Relaxed surfaces of La2Na2Mn2AlO10 (I4mm)

Miller indices refer to the conventional cell with roughly a = 3.7 Å, c = 27.2 Å. A slab's termination, or an adsorbate's site, needn't be the most stable one. Unless it was free, the lattice is the bulk crystal's, which may come from another functional.

A (101) slab (6 Al, 12 La, 12 Mn, 12 Na and 60 O atoms), relaxed in r2SCAN with the first 38 atoms held:
102
Lattice="7.4626 0 0 -1.8657 13.7136 0 0 0 26.4405" pbc="T T F"
Na 0 11.44 11.227
Na 3.731 11.44 11.227
O 1.866 13.547 11.517
O 5.597 13.547 11.517
La 1.866 1.575 11.756
La 5.597 1.575 11.756
O 0 3.535 12.025
O 3.731 3.535 12.025
La 1.866 5.342 12.273
La 5.597 5.342 12.273
O 1.866 7.625 12.587
O 5.597 7.625 12.587
Mn 1.866 9.41 12.832
Mn 5.597 9.41 12.832
O 0 9.501 12.844
O 3.731 9.501 12.844
O 1.866 11.353 13.099
O 5.597 11.353 13.099
Mn 1.866 13.065 13.334
Mn 5.597 13.065 13.334
O 0 13.293 13.365
O 3.731 13.293 13.365
O 0 1.367 13.61
O 3.731 1.367 13.61
Al 0 3.292 13.875
O 1.866 3.281 13.873
Al 3.731 3.292 13.875
O 5.597 3.281 13.873
O 0 5.231 14.141
O 3.731 5.231 14.141
Na 0 7.633 14.471
Na 3.731 7.633 14.471
O 1.866 9.247 14.693
O 5.597 9.247 14.693
Na 0 10.932 14.924
Na 3.731 10.932 14.924
O 1.866 13.039 15.213
O 5.597 13.039 15.213
O 0 0.558 7.774
O 3.731 0.558 7.774
La 1.865 1.975 8.151
La 5.597 1.975 8.151
O 0 4.233 8.169
O 3.731 4.233 8.169
La 1.866 5.846 8.674
La 5.597 5.846 8.674
O 1.866 8.082 8.944
O 5.598 8.082 8.944
O -0.003 9.972 8.987
O 3.728 9.972 8.987
Mn 1.87 9.884 9.243
Mn 5.601 9.884 9.243
O 1.865 11.836 9.222
O 5.596 11.836 9.222
Mn 1.865 13.534 9.493
Mn 5.596 13.534 9.493
O 1.865 0.119 9.63
O 5.597 0.119 9.63
O 0 1.962 9.877
O 3.731 1.962 9.877
Al 0 3.809 10.14
O 1.866 3.825 10.099
Al 3.731 3.809 10.14
O 5.597 3.825 10.099
O 0 5.747 10.39
O 3.731 5.747 10.39
Na 0.001 8.158 10.796
Na 3.732 8.158 10.796
O 1.863 9.822 10.969
O 5.595 9.822 10.969
La 1.86 1.111 15.505
La 5.591 1.111 15.505
O 0.006 2.923 15.689
O 3.737 2.923 15.689
La 1.882 4.814 16.061
La 5.613 4.814 16.061
O 1.878 7.097 16.293
O 5.609 7.097 16.293
O 0.007 9.011 16.482
O 3.738 9.011 16.482
Mn 1.883 8.858 16.578
Mn 5.614 8.858 16.578
Mn 1.826 12.709 16.958
Mn 5.557 12.709 16.958
O 1.871 10.975 17.072
O 5.602 10.975 17.072
O 0 12.791 17.142
O 3.731 12.791 17.142
O 0.001 0.882 17.325
O 3.732 0.882 17.325
Al 0.012 2.783 17.523
Al 3.743 2.783 17.523
O 0.025 4.642 17.619
O 3.756 4.642 17.619
O 1.882 2.707 17.669
O 5.613 2.707 17.669
Na 0.017 7.038 18.012
Na 3.748 7.038 18.012
O 1.874 8.699 18.305
O 5.605 8.699 18.305
Na 0.004 10.373 18.311
Na 3.735 10.373 18.311

A (310) slab (10 Al, 20 La, 20 Mn, 20 Na and 100 O atoms, net moment 0.2 μB), relaxed in r2SCAN with the first 62 atoms held:
170
Lattice="11.7994 0 0 -5.8997 13.5861 0 0 0 27.4394" pbc="T T F"
La 4.72 1.846 11.95
O 10.62 1.892 11.95
Al -1.18 3.835 11.95
La 4.72 5.649 11.95
O -1.18 5.792 11.95
O 4.72 7.953 11.95
Na -1.18 8.217 11.95
Mn 4.72 9.755 11.95
Na -1.18 11.547 11.95
O 4.72 11.716 11.95
Mn 4.72 13.444 11.95
O 0.59 0.088 12.54
O 6.49 0.088 12.54
O 0.59 3.824 12.54
O 6.49 3.824 12.54
O 0.59 9.846 12.54
O 6.49 9.846 12.54
La 8.26 1.846 13.13
O 2.36 1.892 13.13
Al 2.36 3.835 13.13
La 8.26 5.649 13.13
O 2.36 5.792 13.13
O 8.26 7.953 13.13
Na 2.36 8.217 13.13
Mn -3.54 9.755 13.13
Na 2.36 11.547 13.13
O -3.54 11.716 13.13
Mn -3.54 13.444 13.13
O 4.13 0.088 13.72
O 10.03 0.088 13.72
O 4.13 3.824 13.72
O 10.03 3.824 13.72
O -1.77 9.846 13.72
O 4.13 9.846 13.72
La 0 1.846 14.31
O 5.9 1.892 14.31
Al 5.9 3.835 14.31
La 0 5.649 14.31
O 5.9 5.792 14.31
O 0 7.953 14.31
Na 5.9 8.217 14.31
Mn 0 9.755 14.31
Na 5.9 11.547 14.31
O 0 11.716 14.31
Mn 0 13.444 14.31
O 1.77 0.088 14.9
O 7.67 0.088 14.9
O 1.77 3.824 14.9
O 7.67 3.824 14.9
O -4.13 9.846 14.9
O 1.77 9.846 14.9
La 3.54 1.846 15.49
O 9.44 1.892 15.49
Al 9.44 3.835 15.49
La 3.54 5.649 15.49
O -2.36 5.792 15.49
O 3.54 7.953 15.49
Na -2.36 8.217 15.49
Mn 3.54 9.755 15.49
Na -2.36 11.547 15.49
O 3.54 11.716 15.49
Mn 3.54 13.444 15.49
O 5.316 10.083 7.326
O 5.492 12.941 7.259
O -1.416 4.342 7.638
O 4.533 3.78 7.834
O -0.205 1.962 8.29
Mn 0.138 0.253 8.424
La 5.867 1.977 8.543
Al 0.072 3.907 8.52
La 5.746 5.535 8.507
Na 0.15 8.09 8.621
Mn 6.126 9.56 8.565
O -4.073 9.914 8.631
O -0.069 5.799 8.705
O 5.931 7.892 8.677
Na 0.199 11.605 8.736
O 7.711 0.218 8.942
O 7.572 3.772 8.898
O 1.743 0.023 8.963
O 1.756 3.773 8.984
O 1.765 9.788 9.024
O -2.273 11.728 9.276
Al 3.507 3.788 9.42
O 3.62 1.814 9.539
La -2.322 5.655 9.539
O -2.397 7.978 9.517
La 9.368 1.901 9.632
O 3.693 5.744 9.676
Na 3.495 8.188 9.677
Mn -2.335 9.768 9.7
Na 3.446 11.593 9.699
Mn -2.401 13.426 9.652
O 5.316 0.024 9.953
O 11.091 0.032 9.965
O -0.608 9.814 9.966
O 5.406 10.073 10.009
O -0.621 3.717 10.191
O 5.288 3.742 10.248
La 1.274 5.684 10.729
O 7.037 5.756 10.733
Mn 1.288 9.763 10.72
O 1.244 11.736 10.741
Mn 1.225 13.48 10.692
O 7.044 1.914 10.774
La 1.248 1.955 10.8
Al 7.068 3.842 10.765
O 1.244 7.916 10.757
Na 7.109 8.123 10.958
Na -4.759 11.622 11.008
O 2.975 0.059 11.324
O 8.866 0.156 11.321
O 2.922 3.75 11.328
O 8.846 3.815 11.315
O 3.017 9.833 11.284
O -3.042 9.941 11.262
O 5.345 0.212 16.147
O 5.294 3.862 16.079
O 5.322 9.83 16.063
O 11.165 0.124 16.163
O -0.594 3.872 16.164
O -0.38 9.856 16.331
Na 1.221 8.165 16.407
Na 1.149 11.607 16.36
La 7.092 5.705 16.627
La 7.008 1.827 16.65
O 1.178 1.977 16.742
Al 1.168 3.833 16.74
O 1.292 5.82 16.679
O 7.056 7.911 16.68
Mn 6.978 9.78 16.661
O -4.737 11.75 16.713
Mn -4.778 13.488 16.715
O 2.942 0.126 17.246
O 8.805 3.775 17.223
O -2.897 9.908 17.336
O 8.783 0.019 17.447
O 3.161 9.829 17.376
O 2.935 3.827 17.487
O -1.38 7.82 17.625
Mn -1.31 9.534 17.723
Na 4.931 11.549 17.686
Al 4.798 3.839 17.799
Na 4.92 8.253 17.808
O -1.075 11.914 17.795
O 4.578 2.003 17.901
La -1.268 5.563 17.877
La 10.533 1.855 18.01
O 4.474 5.735 17.966
Mn -1.247 13.514 18.053
O 6.587 9.803 18.378
O 0.593 0.202 18.523
O 6.456 3.813 18.495
O 0.622 4.063 18.605
O 6.487 0.269 18.654
La 2.298 5.841 18.774
O 1.647 8.138 18.767
Na 8.113 8.078 18.848
O 1.614 11.263 18.842
Na -3.607 11.672 18.766
La 2.346 1.72 18.91
Al 8.142 4.01 18.927
O 8.448 5.761 18.878
Mn 2.431 9.667 18.895
Mn 2.031 12.961 18.887
O -0.93 9.821 19.242
O 3.879 0.086 19.577
O 9.322 2.938 19.578
O 3.604 9.556 19.96
O 2.897 13.366 20.135

A (101) slab (6 Al, 12 La, 12 Mn, 12 Na and 60 O atoms, net moment 0.4 μB), relaxed in r2SCAN with the first 36 atoms held:
102
Lattice="7.4626 0 0 -1.8657 13.7136 0 0 0 26.7299" pbc="T T F"
Na 0 10.932 11.517
Na 3.731 10.932 11.517
O 1.866 13.039 11.806
O 5.597 13.039 11.806
La 1.866 1.067 12.045
La 5.597 1.067 12.045
O 0 3.027 12.314
O 3.731 3.027 12.314
La 1.866 4.835 12.563
La 5.597 4.835 12.563
O 1.866 7.118 12.876
O 5.597 7.118 12.876
Mn 1.866 8.903 13.121
Mn 5.597 8.903 13.121
O 0 8.993 13.134
O 3.731 8.993 13.134
O 1.866 10.846 13.388
O 5.597 10.846 13.388
Mn 1.866 12.557 13.623
Mn 5.597 12.557 13.623
O 0 12.785 13.654
O 3.731 12.785 13.654
O 0 0.859 13.9
O 3.731 0.859 13.9
Al 0 2.784 14.164
O 1.866 2.774 14.163
Al 3.731 2.784 14.164
O 5.597 2.774 14.163
O 0 4.723 14.43
O 3.731 4.723 14.43
Na 0 7.125 14.76
Na 3.731 7.125 14.76
O 1.866 8.739 14.982
O 5.597 8.739 14.982
Na 0 10.424 15.213
Na 3.731 10.424 15.213
O 0.047 0.04 8.038
O 3.686 0.039 8.036
Na -0.006 11.596 8.12
La 5.6 1.466 8.432
O 0.003 3.671 8.449
O 3.728 3.676 8.45
La 1.865 1.543 8.464
La 5.596 5.337 8.963
La 1.866 5.351 8.971
O 0.004 9.471 9.114
O 1.867 7.538 9.216
O 5.593 7.535 9.229
O 3.734 9.434 9.281
Mn 1.878 9.359 9.507
Mn 5.574 9.352 9.517
O 1.836 11.35 9.464
O 5.627 11.347 9.478
Mn 1.878 13.06 9.809
Mn 5.586 13.06 9.82
O 0.001 13.33 9.908
O 3.732 13.338 9.908
O -0.009 1.446 10.168
O 3.74 1.446 10.166
Al -0.005 3.298 10.43
O 1.866 3.297 10.394
Al 3.736 3.298 10.429
O 5.597 3.306 10.389
O 0 5.223 10.661
O 3.731 5.223 10.664
Na 0.005 7.658 11.069
Na 3.721 7.651 11.087
O 1.812 9.3 11.226
O 5.653 9.305 11.244
O 5.667 12.593 15.534
La 5.627 0.658 15.744
O 1.583 12.309 15.658
La 1.859 0.589 15.816
O -0.005 2.386 15.983
O 3.747 2.381 15.988
La 1.87 4.241 16.378
La 5.621 4.37 16.357
O 1.784 6.539 16.62
O 5.675 6.693 16.583
O 0.182 8.748 16.766
Mn 5.789 8.484 16.903
O 3.404 8.651 16.93
O 3.659 12.212 17.068
Mn 1.834 8.141 17.156
O 5.646 10.406 17.24
Mn 5.556 12.156 17.252
Mn 1.976 12.337 17.388
O 3.764 0.317 17.685
O 7.352 0.361 17.729
O -0.232 12.476 17.67
Al 0.003 2.3 17.829
Al 3.75 2.357 17.818
O 1.89 2.2 17.892
O 5.6 2.195 17.928
O -0.005 4.148 17.898
O 3.773 4.203 17.878
O 1.738 11.118 18.403
Na -0.107 6.348 18.544
Na 3.917 6.595 18.465
O 5.788 8.159 18.591
O 1.65 7.896 18.773
Na -0.122 9.916 18.883

A (312) slab (10 Al, 20 La, 20 Mn, 20 Na and 100 O atoms, net moment 1.2 μB), relaxed in r2SCAN with the first 63 atoms held:
170
Lattice="11.7994 0 0 -2.3599 13.6372 0 0 0 27.3952" pbc="T T F"
Mn 1.18 0.857 11.591
O -1.18 12.467 11.767
La 4.72 12.513 11.763
O 2.95 4.492 11.868
O 8.85 4.492 11.868
Al -1.18 10.531 11.935
O -1.18 8.581 12.105
La 4.72 8.724 12.092
O 2.95 0.678 12.199
O 8.85 0.678 12.199
Na 10.62 6.166 12.314
O 4.72 6.429 12.292
Mn 4.72 4.634 12.447
O 0.59 10.593 12.522
O 6.49 10.593 12.522
O 4.72 2.68 12.617
Na 10.62 2.848 12.603
Mn 4.72 0.959 12.767
O 2.36 12.569 12.943
La 8.26 12.615 12.939
O 0.59 4.594 13.043
O 6.49 4.594 13.043
Al 2.36 10.633 13.111
O 2.36 8.684 13.28
La 8.26 8.826 13.268
O 0.59 0.78 13.374
O 6.49 0.78 13.374
Na 2.36 6.268 13.49
O 8.26 6.531 13.467
Mn 8.26 4.736 13.623
O -1.77 10.695 13.698
O 4.13 10.695 13.698
O 8.26 2.782 13.793
Na 2.36 2.95 13.778
Mn 8.26 1.061 13.942
La 0 12.717 14.114
O 5.9 12.671 14.118
O 4.13 4.696 14.219
O 10.03 4.696 14.219
Al 5.9 10.735 14.286
La 0 8.928 14.443
O 4.13 0.883 14.55
O 10.03 0.883 14.55
O 5.9 8.786 14.456
O 0 6.633 14.643
Na 5.9 6.37 14.665
Mn 0 4.838 14.798
O 1.77 10.797 14.873
O 7.67 10.797 14.873
O 0 2.884 14.968
Na 5.9 3.052 14.954
Mn 0 1.163 15.118
La 3.54 12.82 15.29
O 9.44 12.773 15.294
O 1.77 4.798 15.394
O 7.67 4.798 15.394
Al 9.44 10.837 15.462
O 9.44 8.888 15.631
La 3.54 9.031 15.619
O 1.77 0.985 15.725
O 7.67 0.985 15.725
Na 9.44 6.472 15.841
O 3.54 6.735 15.818
O 1.86 1.106 6.956
O 6.784 0.452 7.585
O 5.373 3.799 7.893
O -1.575 10.298 7.94
Mn 2.595 0.389 8.159
Na 8.492 2.322 8.156
O 0.108 12.324 8.228
La 5.96 12.435 8.309
O 9.893 4.286 8.522
Al 0.066 10.068 8.544
O 10.025 0.258 8.601
O 4.209 0.838 8.559
La 5.883 8.47 8.739
O 7.509 10.212 8.834
Na 0.003 5.941 8.901
O -0.078 8.261 8.898
O 1.802 10.247 8.886
O 6.015 6.2 8.965
Mn 5.934 0.414 9.11
Mn 6.017 4.51 9.147
Na 0.026 2.536 9.295
La 9.517 12.148 9.278
O 3.521 12.265 9.312
O 7.531 4.001 9.507
O 1.668 4.372 9.582
La 9.526 8.555 9.581
Al 3.396 10.325 9.637
O 1.731 0.589 9.694
O 3.767 8.475 9.696
O 7.639 0.52 9.907
O 5.213 10.533 9.898
O 9.383 6.29 10.046
Na 3.42 6.015 10.051
Mn 9.62 4.491 10.165
O -0.487 10.505 10.23
O 9.587 2.445 10.263
Mn 9.522 0.71 10.409
Na 3.437 2.553 10.431
O 5.101 4.256 10.544
O 7.044 12.31 10.551
Al 7.075 10.464 10.682
La 1.18 12.393 10.67
O -0.599 4.534 10.756
O 6.89 8.532 10.844
La 1.155 8.556 10.945
O 11.245 0.474 10.976
O 5.276 0.591 10.955
O 1.302 6.369 11.164
O 8.858 10.448 11.217
Mn 1.286 4.535 11.274
Na 7.233 6.147 11.287
O 2.94 10.522 11.341
O 1.137 2.579 11.418
Na 7.206 2.615 11.606
Mn 3.519 4.888 15.871
Na 9.31 3.128 15.984
O -0.594 10.872 16.124
O 5.37 10.936 16.085
O 3.486 2.99 16.239
Mn 3.475 1.213 16.397
La 6.979 12.88 16.442
O 1.169 12.858 16.49
O 5.299 4.808 16.555
O -0.419 4.851 16.654
Na 1.16 6.695 16.695
Al 1.205 10.953 16.664
O 1.259 8.997 16.834
La 7.003 9.12 16.799
O 5.313 1.093 16.922
O 6.938 6.827 16.943
O 11.223 1.066 17.018
Na 1.287 3.128 17.113
Mn 6.954 5.037 17.109
O 2.992 11.069 17.14
O 8.78 11.104 17.161
O 7.204 2.977 17.301
O 4.676 13.016 17.586
Mn 7.003 1.347 17.667
O 8.953 5.151 17.828
O 4.603 9.113 17.888
La -1.165 12.93 17.87
O 2.969 4.915 17.976
Na 4.722 6.711 18.007
La -1.179 9.338 18.039
Al 4.79 11.095 17.975
Mn 10.641 5.239 18.144
O -1.041 6.991 18.145
O 2.907 1.076 18.154
O 8.924 1.068 18.263
Na 4.803 3.204 18.264
Mn 10.499 1.618 18.514
O 0.71 11.09 18.509
O 6.548 11.183 18.483
O 10.592 3.243 18.612
La 2.485 13.078 18.74
O 6.571 5.061 18.754
O 8.389 9.065 18.827
Al 8.217 10.84 18.884
Na 8.115 6.85 19.135
La 2.545 9.477 19.067
O 6.327 1.343 19.204
Mn 2.036 5.575 19.226
O 0.432 5.098 19.307
O 3.773 11.25 19.546
O 9.717 11.478 19.469
O 11.358 0.778 19.577
O 2.554 7.103 19.679
